Relaxed structures from a DFT study of the aqueous cleavage of the Si-O bond of Si(OH)3-OHf(OH)3 (a cluster model of a silicate of Hf) by HF; 3 further explicit waters

They can include metastable forms and fragments. Learned potentials proposed many of the starting structures.

The reactants' complex (1 F, 13 H, 1 Hf, 10 O and 1 Si atoms, singlet), relaxed in B3LYP-D4 in a continuum of water:
26
pbc="F F F"
O 3.119 1.11 -0.477
Hf 0.882 0.86 -0.979
O 0.621 2.834 -1.062
O 1.451 0.616 -2.878
O -1.011 0.221 -1.022
Si -2.401 -0.431 -0.52
O -3.68 0.006 -1.452
O -2.826 0.135 0.964
O -2.288 -2.069 -0.527
F -0.158 -2.667 0.85
O 0.821 1.082 1.293
O 1.437 -1.21 -0.359
O -0.671 -0.748 2.485
H 3.356 1.45 0.401
H 0.382 3.499 -0.404
H 1.668 -0.201 -3.348
H -3.629 -0.159 -2.405
H -2.184 -0.094 1.672
H -1.49 -2.416 -0.041
H -0.583 -0.956 3.427
H 0.291 0.407 1.813
H 3.669 1.592 -1.117
H 2.337 -1.394 -0.05
H 0.797 -1.841 0.142
H -0.459 -1.583 1.976
H 0.551 1.956 1.615

The products' complex (1 F, 13 H, 1 Hf, 10 O and 1 Si atoms, singlet), relaxed in B3LYP-D4 in a continuum of water:
26
pbc="F F F"
O 0.64 0.624 -2.16
Hf 0.244 -1.096 -1.109
O 1.418 -0.535 0.54
O -1.335 0.145 0.063
O -1.248 -1.79 -2.271
Si 0.963 2.928 0.436
O 1.498 1.841 1.495
O -0.684 2.844 0.443
O 1.554 2.807 -1.065
F 1.404 4.378 0.971
O -0.476 -2.709 0.397
O 1.651 -2.325 -1.86
O -1.643 -1.283 2.392
H 0.121 0.838 -2.949
H 1.492 0.868 1.168
H -1.542 -0.22 0.955
H -1.104 -3.355 0.036
H -1.188 1.11 0.185
H 1.246 1.978 -1.561
H -1.101 -1.036 3.158
H -0.898 -2.338 1.212
H 2.227 -1.031 0.726
H -2.507 -1.537 2.755
H 2.579 -2.335 -1.589
H -1.182 3.399 -0.178
H -2.129 -2.173 -2.19

An intermediate (1 F, 13 H, 1 Hf, 10 O and 1 Si atoms, singlet), relaxed in B3LYP-D4 in a continuum of water:
26
pbc="F F F"
O 1.142 1 -0.971
Hf -0.304 1.691 0.657
O -1.589 1.851 2.19
O -1.684 0.313 -0.54
O 0.293 -0.318 1.445
Si 0.632 -2.007 0.911
O 0.947 -2.391 2.504
O -0.932 -2.085 0.289
O 1.833 -1.401 -0.103
F 0.958 -3.617 0.397
O -1.004 3.145 -0.539
O 1.242 2.676 1.484
O -0.613 0.613 -3.068
H 1.524 0.105 -0.749
H -1.704 1.241 2.931
H -1.498 0.368 -1.507
H 1.192 -3.315 2.651
H -1.533 -0.64 -0.288
H 2.24 -2.062 -0.684
H -0.524 -0.144 -3.669
H -1.743 3.083 -1.158
H 0.676 0.888 -1.832
H -0.873 1.359 -3.632
H 2.106 2.808 1.069
H -1.134 -2.897 -0.199
H 0.349 -0.264 2.412

An intermediate (1 F, 13 H, 1 Hf, 10 O and 1 Si atoms, singlet), relaxed in B3LYP-D4 in a continuum of water:
26
pbc="F F F"
O 1.82 -1.606 -0.927
Hf 0.778 0.259 -1.462
O -1.163 -0.994 -1.048
O 2.433 1.307 -1.869
O 0.524 0.652 0.496
Si -0.645 0.82 1.638
O -0.498 1.832 2.966
O -1.45 2.095 0.716
O -1.99 -0.204 1.445
F 0.11 -0.482 2.646
O 0.393 -0.335 -3.347
O -0.643 1.947 -1.677
O 1.379 -2.481 1.465
H 2.19 -2.656 1.966
H -1.648 -0.8 -0.207
H 2.952 1.808 -1.225
H -0.091 1.398 3.73
H -2.34 2.337 1.004
H -1.935 -1.01 1.981
H 1.675 -1.983 0.008
H 0.932 -1.733 1.935
H 1.816 -2.349 -1.552
H -1.328 1.908 -2.363
H -1.099 2.097 -0.766
H -1.825 -1.071 -1.751
H -0.347 -0.757 -3.801
